Relaxed surfaces of Hg2CdS3 (Cc)

Miller indices refer to the conventional cell with roughly a = 7.3 Å, b = 12.7 Å, c = 7.3 Å, beta = 109.5°. A slab's termination, or an adsorbate's site, needn't be the most stable one. Unless it was free, the lattice is the bulk crystal's, which may come from another functional.

A (010) slab (4 Cd, 8 Hg and 12 S atoms), relaxed in r2SCAN+rVV10 with the first 8 atoms held:
24
Lattice="7.1995 0 0 2.4079 6.7925 0 0 0 24.7867" pbc="T T F"
S 8.414 5.93 11.339
Hg 3.604 0.002 11.355
S 3.59 2.554 11.362
Cd 8.401 3.401 11.359
S 7.213 2.55 13.424
Hg 4.804 3.393 13.445
S 4.817 5.946 13.448
Hg 2.408 6.789 13.428
S 3.62 2.55 7.009
S 8.476 5.994 7.056
Hg 3.908 0.19 7.707
Hg 1.5 3.629 7.707
Hg 4.714 3.321 9.144
Cd 9.569 6.773 9.202
S 7.156 2.514 9.332
S 4.748 5.892 9.318
S 3.52 2.5 15.479
S 8.373 5.917 15.489
Cd 5.982 6.758 15.586
Hg 8.28 3.358 15.655
Hg 0.365 0.209 17.117
Cd 5.057 3.573 17.084
S 4.904 5.947 17.722
S 7.202 2.561 17.782

A (010) slab (4 Cd, 8 Hg and 12 S atoms), relaxed in r2SCAN+rVV10:
24
Lattice="7.1995 0 0 2.4079 6.7925 0 0 0 24.8084" pbc="T T F"
S 7.138 2.539 7.033
S 4.742 5.871 6.993
Hg 0.249 0.189 7.765
Cd 5.031 3.561 7.856
Hg 3.577 0.01 8.935
Hg 8.387 3.359 9.033
S 8.326 5.894 9.414
S 3.528 2.482 9.486
S 4.722 5.884 11.184
S 7.157 2.499 11.274
Cd 9.564 6.768 11.516
Hg 4.821 3.395 11.707
Hg 6.025 6.792 13.101
Cd 8.36 3.371 13.292
S 8.361 5.895 13.534
S 3.518 2.488 13.624
S 4.732 5.878 15.322
S 7.122 2.498 15.394
Hg 9.591 6.755 15.775
Hg 4.78 3.407 15.874
Cd 3.827 0.165 16.952
Hg 1.453 3.586 17.043
S 3.538 2.475 17.815
S 8.342 5.935 17.775

A (33-1) slab (10 Cd, 20 Hg and 30 S atoms), relaxed in r2SCAN+rVV10 with the first 12 atoms held:
60
Lattice="7.1989 0 0 0.012 20.3775 0 0 0 22.7229" pbc="T T F"
S 0.906 7.625 11.347
S 3.279 0.854 11.357
Cd 3.303 3.383 11.359
S 5.685 4.233 11.364
Hg 5.695 6.787 11.356
Hg 0.905 10.178 11.365
S 3.316 11.022 11.351
Hg 3.302 13.574 11.363
S 5.712 14.422 11.375
Hg 5.716 16.976 11.364
S 0.922 17.835 11.376
Cd 0.911 20.364 11.358
S 3.352 0.808 7.006
S 5.742 4.216 7.017
S 5.707 14.433 7.016
S 0.94 17.786 7.011
S 0.969 7.585 7.065
S 3.39 11.028 7.079
Hg 3.599 3.174 7.687
Hg 6.012 6.581 7.706
Hg 1.27 9.947 7.7
Cd 3.571 13.4 7.704
Cd 5.983 16.789 7.689
Hg 1.219 20.154 7.68
Hg 6.799 13.624 9.126
Hg 4.428 0.057 9.171
Hg 6.819 3.434 9.163
Cd 2.06 6.794 9.204
Cd 4.488 10.217 9.201
Hg 2.023 17.032 9.158
S 6.865 0.865 9.317
S 2.058 4.261 9.322
S 4.435 7.681 9.303
S 6.871 11.066 9.302
S 2.033 14.468 9.323
S 4.458 17.864 9.314
S 6.85 0.881 13.384
S 2.066 4.266 13.394
S 4.438 7.664 13.411
S 6.845 11.055 13.421
S 2.05 14.456 13.424
S 4.464 17.861 13.422
Cd 6.866 13.59 13.508
Cd 2.084 16.992 13.511
Hg 4.423 0.053 13.565
Hg 6.838 3.447 13.582
Hg 2.002 6.827 13.585
Hg 4.401 10.229 13.575
Hg 3.607 3.175 15.04
Cd 5.971 6.592 15.032
Cd 1.172 9.974 15.041
Hg 3.627 13.356 15.034
Hg 6.042 16.734 15.007
Hg 1.194 20.134 15.001
S 3.317 0.815 15.704
S 5.742 4.23 15.709
S 0.916 7.614 15.707
S 3.319 10.992 15.714
S 5.778 14.367 15.659
S 0.985 17.769 15.656

A (13-3) slab (10 Cd, 20 Hg and 30 S atoms), relaxed in r2SCAN+rVV10 with the first 12 atoms held:
60
Lattice="12.4668 0 0 4.1515 11.7582 0 0 0 22.729" pbc="T T F"
S 12.292 10.554 11.35
S 2.596 0.756 11.367
Cd 7.439 1.229 11.37
S 9.506 2.695 11.368
Cd 1.899 3.188 11.371
S 3.969 4.648 11.372
Hg 8.826 5.154 11.361
S 10.917 6.618 11.379
Hg 3.29 7.11 11.372
S 5.386 8.568 11.369
Hg 10.212 9.074 11.37
Hg 4.676 11.021 11.369
S 2.633 0.744 7.016
S 9.568 2.707 7.019
S 4.001 4.636 7.013
S 10.918 6.591 7.026
S 5.452 8.546 7.066
S 12.381 10.492 7.065
Hg 7.825 1.078 7.693
Cd 2.202 3.081 7.681
Cd 9.123 5.035 7.703
Hg 3.652 6.991 7.702
Hg 10.571 8.952 7.712
Hg 5.034 10.89 7.703
Hg 3.903 0.306 9.147
Hg 12.192 6.154 9.146
Hg 10.813 2.245 9.16
Hg 5.242 4.173 9.153
Cd 6.708 8.106 9.218
Cd 13.642 10.056 9.221
S 6.03 1.735 9.321
S 12.937 3.694 9.334
S 7.359 5.655 9.315
S 14.306 7.611 9.316
S 8.762 9.59 9.316
S 15.697 11.54 9.313
S 6.006 1.731 13.406
S 12.923 3.694 13.4
S 7.38 5.658 13.424
S 14.311 7.632 13.427
S 8.777 9.585 13.43
S 15.687 11.541 13.416
Cd 12.262 6.14 13.52
Cd 6.718 8.105 13.526
Hg 3.874 0.283 13.585
Hg 10.798 2.244 13.583
Hg 5.272 4.193 13.58
Hg 13.561 10.091 13.578
Hg 2.233 3.075 15.044
Hg 9.192 5.033 15.031
Hg 3.669 7.016 15.036
Hg 10.578 8.921 15.043
Cd 4.985 10.919 15.032
Cd 7.745 1.126 15.055
S 2.619 0.728 15.723
S 9.546 2.678 15.723
S 4.011 4.656 15.717
S 11 6.58 15.671
S 5.458 8.585 15.658
S 12.322 10.546 15.722

A (101) slab (10 Cd, 20 Hg and 30 S atoms), relaxed in r2SCAN+rVV10 with the first 12 atoms held:
60
Lattice="11.7661 0 0 0 12.4685 0 0 0 22.7214" pbc="T T F"
S 4.426 7.278 11.346
S 10.309 11.425 11.346
Cd 2.948 1.04 11.355
Hg 8.826 1.036 11.361
S 4.408 3.105 11.364
S 10.291 3.129 11.364
Hg 2.943 5.198 11.361
Cd 8.831 5.194 11.355
S 10.303 7.254 11.375
Hg 8.833 9.343 11.363
Hg 2.95 9.36 11.363
S 4.42 11.448 11.375
S 4.446 3.138 7.011
S 10.329 3.096 7.011
S 10.338 7.292 7.013
S 4.455 11.411 7.013
S 4.5 7.231 7.072
S 10.383 11.472 7.072
Hg 3.327 1.037 7.671
Cd 9.148 1.037 7.707
Cd 3.265 5.197 7.707
Hg 9.21 5.197 7.671
Hg 3.338 9.304 7.697
Hg 9.221 9.398 7.697
Hg 5.777 3.143 9.15
Hg 11.66 3.091 9.15
Cd 5.855 7.265 9.201
Hg 11.669 7.283 9.159
Hg 5.786 11.42 9.159
Cd 11.738 11.438 9.201
S 1.436 1.038 9.319
S 7.272 1.048 9.314
S 1.389 5.186 9.314
S 7.319 5.196 9.319
S 7.298 9.348 9.305
S 1.415 9.355 9.305
S 1.437 1.042 13.395
S 7.283 1.044 13.413
S 1.4 5.19 13.413
S 7.32 5.192 13.395
S 7.295 9.342 13.415
S 1.412 9.361 13.415
Cd 11.732 7.282 13.504
Cd 5.849 11.421 13.504
Hg 5.784 3.145 13.577
Hg 11.667 3.089 13.577
Hg 5.793 7.252 13.58
Hg 11.676 11.45 13.58
Hg 3.342 1.021 15.022
Cd 9.15 1.047 15.029
Cd 3.267 5.187 15.029
Hg 9.225 5.213 15.022
Hg 9.217 9.344 15.021
Hg 3.334 9.358 15.021
S 4.449 3.131 15.711
S 10.332 3.103 15.711
S 4.444 7.25 15.701
S 10.399 7.28 15.66
S 4.516 11.423 15.66
S 10.327 11.452 15.701

A (110) slab (4 Cd, 8 Hg and 12 S atoms), relaxed in r2SCAN+rVV10 with the first 8 atoms held:
24
Lattice="7.1989 0 0 1.204 7.1054 0 0 0 25.5427" pbc="T T F"
Hg 2.096 5.738 11.159
S 4.506 6.542 11.395
Hg 3.301 1.872 12.159
S 5.712 2.683 12.392
Hg 5.698 5.12 13.15
S 8.108 5.928 13.41
Hg 6.908 1.268 14.147
S 2.114 2.086 14.41
S 3.383 0.624 7.218
S 5.951 3.908 8.147
Hg 1.288 0.346 8.17
Hg 3.827 2.793 8.496
Cd 5.533 6.176 9.096
S 6.645 0.176 9.578
Cd 6.858 2.744 10.198
S 2.14 3.313 10.271
Cd 2.107 4.477 15.229
S 4.437 5.512 15.328
Cd 3.341 0.846 16.377
S 5.765 1.461 16.372
Hg 5.977 3.932 16.506
S 0.968 4.542 17.472
Hg 1.766 6.745 17.839
S 2.055 1.312 18.391

A (22-1) slab (8 Cd, 16 Hg and 24 S atoms), relaxed in r2SCAN+rVV10 with the first 18 atoms held:
48
Lattice="7.1989 0 0 -1.192 13.741 0 0 0 26.3407" pbc="T T F"
Cd 3.303 4.68 10.926
S 3.279 2.179 11.307
Cd 0.899 1.322 11.438
S -0.282 12.566 11.839
Hg 4.512 11.715 11.957
S 4.508 9.192 12.355
Hg 2.098 8.352 12.47
S 2.111 5.827 12.845
Hg -0.299 4.995 12.987
S 6.901 2.469 13.354
Hg 4.491 1.642 13.49
S 3.289 12.86 13.884
Cd 0.907 12.018 14.008
S 0.883 9.518 14.389
Cd 5.702 8.661 14.52
S 5.713 6.164 14.921
Hg 3.308 5.313 15.039
S 3.304 2.79 15.437
S 2.812 1.975 7.181
Hg 0.534 13.685 7.491
S -0.169 11.449 7.636
S 4.399 8.617 8.191
S 2.41 5.336 8.615
Cd 4.776 11.025 8.597
Hg 4.434 1.665 8.92
Hg 0.703 3.744 8.921
Cd 2.232 7.771 9.02
S 6.864 1.631 9.224
S 3.305 12.541 9.839
Hg 1.083 11.392 9.924
Hg 5.471 7.693 10.242
S 0.65 8.928 10.474
S 5.781 5.313 10.745
Hg 0.775 2.186 15.619
S -0.324 13.248 15.879
Hg 4.451 12.408 16.121
S 4.52 9.816 16.467
Hg 1.975 9.314 16.614
S 1.855 6.586 16.8
Cd 4.844 1.935 17.195
Cd -0.468 5.467 17.178
Hg 1.25 12.574 17.609
S -0.221 3.063 17.735
Hg 3.709 6.653 18.206
Hg 6.207 9.227 18.195
S 3.458 13.442 18.232
S 1.12 10.265 18.771
S 5.803 6.861 19.176
